Relaxed point defects in Ge5SeS4 (C2/m)

Each is one defect in a periodic cell, named by the atoms that it adds and removes. Nearby atoms may have rearranged, and its site needn't be the most stable one. Unless it was free, the lattice is the bulk crystal's, which may come from another functional.

S in place of one Ge atom (Ge24S21Se5, charge +2), loosely relaxed in r2SCAN:
50
Lattice="-4.642 0 8.2381 -6.3776 9.6286 0.0053 -6.3776 -9.6286 0.0053" pbc="T T T"
S -6.643 -9.28 0.142
S -8.098 -0.158 0.775
S -7.974 3.748 0.802
S -8.206 7.496 0.825
S -7.92 -8.004 0.902
S -7.982 -3.9 0.851
Ge -3.534 -3.712 1.621
Ge -9.901 -1.734 1.595
Ge -9.92 2.066 1.636
Ge -3.57 3.978 1.627
Ge -3.607 0.01 1.655
S -5.109 -2.02 2.398
S -5.098 1.816 2.513
S -11.548 3.681 2.457
S -5.116 5.575 2.476
S -11.397 -0.001 2.651
Ge -6.983 -3.775 3.203
Ge -13.359 -1.806 3.228
Ge -6.924 3.915 3.217
Ge -6.932 0.05 3.346
Ge -13.252 1.978 3.368
Se -8.64 -5.899 4.108
Se -8.643 -2.044 4.068
Se -14.986 -0.09 4.098
Se -8.597 5.687 4.086
Se -8.595 1.81 4.216
Ge -10.58 -3.8 4.968
Ge -4.166 -1.857 5.004
Ge -10.531 0.065 4.95
Ge -4.172 1.99 4.975
Ge -10.528 3.993 4.979
S -5.925 -0.166 5.579
S -12.082 1.8 5.744
S -5.709 3.722 5.732
S -12.179 -2.068 5.765
S -12.048 5.731 5.784
Ge -14.02 -3.634 6.597
Ge -7.6 -1.763 6.599
Ge -7.666 2.037 6.632
Ge -7.665 -5.694 6.651
Ge -13.961 0.115 6.659
S -9.293 -4.066 7.431
S -15.38 2.028 7.449
S -9.306 3.708 7.386
S -9.251 7.662 7.354
S -9.127 -0.077 7.458
Ge -11.103 5.905 8.146
Ge -11.049 -5.622 8.232
Ge -11.136 -1.822 8.201
Ge -11.069 2.066 8.197

S in place of one Ge atom (Ge24S21Se5, charge +1, atomic moments summing to 0.7 μB), loosely relaxed in r2SCAN:
50
Lattice="-4.642 0 8.2381 -6.3776 9.6286 0.0053 -6.3776 -9.6286 0.0053" pbc="T T T"
S -6.698 -9.271 0.169
S -7.991 -3.912 0.836
S -8.096 -0.155 0.761
S -7.945 3.771 0.806
S -8.226 7.443 0.81
S -7.977 -7.957 0.906
Ge -3.563 -3.738 1.616
Ge -9.897 -1.726 1.616
Ge -9.932 2.037 1.631
Ge -3.562 3.996 1.623
Ge -3.594 0.026 1.66
S -5.147 -2.041 2.415
S -11.557 3.662 2.445
S -5.1 5.596 2.449
S -5.089 1.809 2.538
S -11.349 0.002 2.661
Ge -6.982 -3.775 3.195
Ge -13.362 -1.805 3.222
Ge -6.922 3.921 3.219
Ge -6.915 0.026 3.347
Ge -13.272 1.974 3.348
Se -8.65 -5.92 4.118
Se -8.655 -2.041 4.056
Se -14.986 -0.106 4.114
Se -8.603 5.705 4.074
Se -8.57 1.832 4.203
Ge -10.571 -3.794 4.966
Ge -4.174 -1.879 4.997
Ge -10.51 0.093 4.97
Ge -4.164 1.989 4.966
Ge -10.54 3.997 4.989
S -5.929 -0.188 5.577
S -5.706 3.72 5.734
S -12.163 -2.044 5.751
S -12.08 1.831 5.789
S -12.044 5.731 5.791
Ge -7.651 -5.728 6.644
Ge -14.023 -3.616 6.587
Ge -7.588 -1.773 6.606
Ge -7.644 2.047 6.629
Ge -13.953 0.126 6.669
S -9.239 7.679 7.33
S -9.321 -4.071 7.411
S -9.275 3.729 7.38
S -9.12 -0.08 7.465
S -15.368 2.016 7.464
Ge -11.055 -5.645 8.227
Ge -11.139 -1.809 8.206
Ge -11.059 2.07 8.193
Ge -11.127 5.889 8.159

Se in place of one Ge atom (Ge24S20Se6, charge +2), loosely relaxed in r2SCAN:
50
Lattice="-4.642 0 8.2381 -6.3776 9.6286 0.0053 -6.3776 -9.6286 0.0053" pbc="T T T"
Se -6.547 -9.349 0.071
S -8.084 -0.155 0.786
S -7.982 3.747 0.827
S -8.187 7.51 0.827
S -7.947 -7.957 0.887
S -8.009 -3.926 0.858
Ge -3.538 -3.709 1.62
Ge -9.888 -1.743 1.603
Ge -3.605 0.01 1.645
Ge -9.898 2.084 1.637
Ge -3.555 3.992 1.616
S -5.116 -2.029 2.412
S -5.128 1.803 2.517
S -11.529 3.699 2.469
S -5.115 5.582 2.472
S -11.415 -0.019 2.647
Ge -6.988 -3.782 3.207
Ge -13.358 -1.816 3.241
Ge -6.93 3.92 3.21
Ge -6.938 0.071 3.318
Ge -13.246 1.987 3.35
Se -8.642 -5.893 4.126
Se -8.663 -2.048 4.078
Se -14.993 -0.103 4.113
Se -8.617 5.69 4.092
Se -8.605 1.812 4.202
Ge -10.571 -3.786 4.949
Ge -4.173 -1.867 4.976
Ge -10.527 0.071 4.96
Ge -4.18 1.998 4.963
Ge -10.531 3.992 4.977
S -5.927 -0.16 5.584
S -12.177 -2.049 5.772
S -12.093 1.794 5.764
S -5.733 3.715 5.771
S -12.066 5.707 5.798
Ge -7.655 -5.662 6.629
Ge -14.014 -3.645 6.596
Ge -7.612 -1.783 6.593
Ge -13.938 0.128 6.648
Ge -7.65 2.049 6.62
S -9.28 -4.046 7.43
S -15.39 2.024 7.446
S -9.289 3.72 7.402
S -9.268 7.651 7.371
S -9.168 -0.107 7.455
Ge -11.095 5.9 8.146
Ge -11.044 -5.632 8.233
Ge -11.119 -1.81 8.204
Ge -11.058 2.061 8.217

Se in place of one Ge atom (Ge24S20Se6, charge +1, atomic moments summing to 0.7 μB), loosely relaxed in r2SCAN:
50
Lattice="-4.642 0 8.2381 -6.3776 9.6286 0.0053 -6.3776 -9.6286 0.0053" pbc="T T T"
Se -6.52 -9.254 0.057
S -8.123 -0.159 0.735
S -7.971 -7.876 0.909
S -8.017 -3.932 0.862
S -7.994 3.717 0.862
S -8.112 7.55 0.851
Ge -3.491 -3.708 1.625
Ge -9.904 -1.757 1.628
Ge -3.599 0.031 1.631
Ge -9.897 2.077 1.644
Ge -3.572 3.979 1.597
S -5.081 -2.036 2.427
S -5.11 5.589 2.443
S -5.113 1.793 2.501
S -11.505 3.701 2.492
S -11.402 -0.085 2.686
Ge -6.979 -3.79 3.195
Ge -13.351 -1.824 3.234
Ge -6.943 3.901 3.195
Ge -6.94 0.065 3.301
Ge -13.249 1.97 3.333
Se -8.647 -5.887 4.135
Se -8.653 -2.057 4.078
Se -8.62 5.695 4.101
Se -8.635 9.519 4.109
Se -8.611 1.824 4.186
Ge -4.193 -1.859 4.909
Ge -10.571 -3.791 4.96
Ge -10.53 0.077 4.959
Ge -4.191 2.008 4.952
Ge -10.543 3.963 4.969
S -5.915 -0.185 5.511
S -12.098 -5.908 5.815
S -12.173 -2.064 5.812
S -12.117 1.812 5.797
S -12.08 5.683 5.788
Ge -7.669 -5.658 6.608
Ge -14.017 -3.659 6.614
Ge -7.597 -1.764 6.593
Ge -13.952 0.134 6.648
Ge -7.63 2.06 6.632
S -9.281 -4.027 7.411
S -15.439 2.022 7.427
S -9.268 3.714 7.429
S -9.266 7.631 7.392
S -9.153 -0.126 7.487
Ge -11.056 -5.621 8.221
Ge -11.154 -1.809 8.186
Ge -11.068 2.037 8.227
Ge -11.08 5.924 8.17

Ge in place of one S atom (Ge26S19Se5, charge -2), loosely relaxed in r2SCAN:
50
Lattice="-4.642 0 8.2381 -6.3776 9.6286 0.0053 -6.3776 -9.6286 0.0053" pbc="T T T"
Ge -6.454 -9.47 0.014
Ge -6.461 -1.829 0.091
Ge -6.516 1.986 0.144
S -8.159 -3.849 0.841
S -1.908 -1.865 0.818
Ge -8.094 -0.02 0.797
S -1.658 1.812 0.769
S -7.992 3.784 0.832
Ge -9.941 -5.593 1.608
Ge -3.572 -3.711 1.621
Ge -3.389 -0.142 1.6
Ge -9.727 1.758 1.628
Ge -9.764 -1.803 1.666
S -5.183 -2.037 2.328
S -5.326 2.005 2.422
S -5.146 5.63 2.43
S -5.311 -5.734 2.515
S -11.565 0.031 2.476
Ge -6.89 -3.942 3.207
Ge -6.988 0.174 3.203
Ge -6.761 3.797 3.206
Ge -13.135 1.93 3.343
Ge -13.325 -1.806 3.374
Se -8.721 -5.786 4.122
Se -8.753 -1.955 4.108
Se -8.661 1.882 4.089
Se -8.747 5.801 4.104
Se -8.697 9.563 4.063
Ge -10.361 -3.881 4.95
Ge -10.468 0.014 4.979
Ge -10.616 3.956 5.004
Ge -10.314 7.634 5.008
Ge -10.574 -7.636 5.125
S -12.279 -1.848 5.709
S -12.17 1.866 5.67
S -5.778 3.712 5.826
S -12.172 5.621 5.776
S -5.887 0.074 5.879
Ge -7.565 -5.696 6.631
Ge -13.755 -0.063 6.631
Ge -7.401 1.796 6.638
Ge -14.018 -3.719 6.685
Ge -7.663 -1.773 6.696
S -9.192 -4 7.326
S -9.21 7.635 7.303
S -9.415 -7.699 7.404
S -9.243 -0.147 7.354
S -9.337 4.019 7.413
Ge -10.974 -5.846 8.224
Ge -10.906 5.641 8.189

Ge in place of one S atom (Ge26S19Se5, charge -1, atomic moments summing to 0.6 μB), relaxed in r2SCAN:
50
Lattice="-4.642 0 8.2381 -6.3776 9.6286 0.0053 -6.3776 -9.6286 0.0053" pbc="T T T"
Ge -6.448 -5.701 0.007
Ge -6.457 2.04 0.095
S -8.033 -3.993 0.847
Ge -8.065 0.014 0.758
S -1.671 1.758 0.786
S -1.842 -1.931 0.94
S -7.911 3.818 0.889
Ge -3.563 -3.713 1.64
Ge -9.867 -1.684 1.57
Ge -3.41 -0.071 1.567
Ge -9.838 1.746 1.6
Ge -3.553 4.003 1.574
S -11.455 -0.048 2.412
S -5.277 1.925 2.438
S -11.456 -3.978 2.471
S -5.114 -2.067 2.504
S -11.644 3.856 2.604
Ge -7 0.203 3.111
Ge -6.791 3.861 3.14
Ge -6.896 -3.88 3.215
Ge -7.089 7.777 3.188
Ge -13.262 2.061 3.362
Se -8.65 1.866 4.079
Se -8.697 9.558 4.088
Se -8.667 -5.853 4.188
Se -8.713 -1.981 4.181
Se -8.683 5.78 4.165
Ge -4.049 -1.973 4.826
Ge -10.489 0.057 4.927
Ge -10.466 -3.724 4.986
Ge -10.632 3.919 4.961
Ge -4.198 1.984 5.057
S -12.145 1.853 5.704
S -12.168 5.609 5.839
S -12.126 -5.963 5.909
S -12.117 -1.962 5.851
S -5.898 0.009 5.871
Ge -7.609 -5.676 6.621
Ge -7.674 -1.806 6.597
Ge -7.389 1.866 6.605
Ge -13.989 -3.716 6.674
Ge -13.946 0.09 6.656
S -9.238 -3.981 7.407
S -9.287 -0.164 7.41
S -15.716 1.759 7.375
S -15.496 -1.991 7.451
S -9.297 3.974 7.484
Ge -11.138 -1.766 8.114
Ge -4.749 0.105 8.16
Ge -10.921 5.663 8.178

Ge in place of one Se atom (Ge26S20Se4, charge -2), relaxed in r2SCAN:
50
Lattice="-4.642 0 8.2381 -6.3776 9.6286 0.0053 -6.3776 -9.6286 0.0053" pbc="T T T"
Ge -6.406 -1.893 0.012
S -8.05 -7.726 0.805
S -8.069 -3.852 0.842
S -8.097 7.729 0.834
S -8.042 -0.011 0.886
S -8.098 3.873 0.857
Ge -3.521 -3.894 1.622
Ge -9.937 -1.899 1.602
Ge -9.919 1.935 1.61
Ge -3.571 3.932 1.617
Ge -3.43 -0.015 1.735
S -5.148 -5.725 2.402
S -5.173 -1.906 2.438
S -11.564 0.013 2.413
S -5.208 1.942 2.398
S -5.111 5.701 2.373
Ge -6.899 -3.869 3.232
Ge -6.931 0.004 3.191
Ge -6.917 3.842 3.219
Ge -13.389 1.824 3.306
Ge -7.065 7.856 3.302
Se -8.688 -5.764 4.111
Se -8.697 -1.92 4.111
Ge -2.318 0.003 4.11
Se -8.689 1.938 4.105
Se -8.699 5.783 4.113
Ge -4.008 -1.821 4.949
Ge -3.962 1.757 4.947
Ge -10.481 -3.853 5.023
Ge -10.469 -0.005 5.048
Ge -10.509 3.858 5.007
S -12.269 -5.683 5.849
S -5.862 -3.896 5.822
S -12.185 -1.914 5.816
S -5.814 0.006 5.804
S -12.209 1.924 5.77
Ge -13.965 -0.02 6.501
Ge -13.835 -3.95 6.619
Ge -7.485 -1.959 6.632
Ge -7.466 1.883 6.643
Ge -13.873 3.881 6.617
S -9.334 0.032 7.335
S -9.301 -7.716 7.389
S -9.276 -3.849 7.36
S -9.307 3.873 7.382
S -9.328 7.754 7.404
Ge -11.035 -5.828 8.241
Ge -4.644 -0.001 8.233
Ge -10.991 1.876 8.242
Ge -11.006 5.802 8.238

One Se vacancy (Ge25S20Se4, charge +1, atomic moments summing to 0.5 μB), relaxed in r2SCAN:
49
Lattice="-4.642 0 8.2377 -6.3777 9.6286 0.0053 -6.3777 -9.6286 0.0053" pbc="T T T"
Ge -6.38 -5.909 0.007
Ge -6.307 5.673 0.046
Ge -12.681 -0.091 0.105
Ge -6.462 1.971 0.091
S -8.214 0.171 0.61
S -8.123 -7.579 0.774
S -8.259 -3.779 0.778
S -1.788 -1.864 0.805
S -8.035 3.839 0.766
Ge -9.875 -2.077 1.629
Ge -3.413 -0.242 1.628
Ge -9.765 1.814 1.579
Ge -3.41 3.759 1.621
Ge -3.52 -3.833 1.699
S -5.146 -1.946 2.315
S -11.687 -3.63 2.414
S -11.608 0.103 2.366
S -5.285 2.025 2.39
S -5.362 -5.813 2.512
Ge -6.812 -3.968 3.318
Ge -13.296 -1.858 3.27
Ge -13.235 1.799 3.273
Ge -6.826 3.696 3.251
Ge -6.894 0.035 3.441
Se -8.69 1.966 4.037
Se -8.731 -5.685 4.104
Se -8.761 -1.847 4.129
Se -8.744 5.865 4.065
Ge -10.426 -3.946 5.022
Ge -10.497 3.859 5.007
Ge -10.405 7.579 4.983
Ge -10.502 -7.71 5.093
Ge -10.407 -0.13 5.083
S -5.72 -3.726 5.62
S -5.922 0.144 5.736
S -12.265 2.076 5.746
S -5.685 3.717 5.685
S -12.211 -1.741 5.761
Ge -13.807 -0.085 6.557
Ge -7.459 1.798 6.639
Ge -7.62 -1.951 6.667
Ge -13.844 3.686 6.654
Ge -13.987 -3.848 6.783
S -9.364 -3.698 7.333
S -9.388 -7.588 7.381
S -9.323 4.045 7.387
S -9.28 7.716 7.39
S -9.187 -0.048 7.5
Ge -10.922 -2.036 8.232
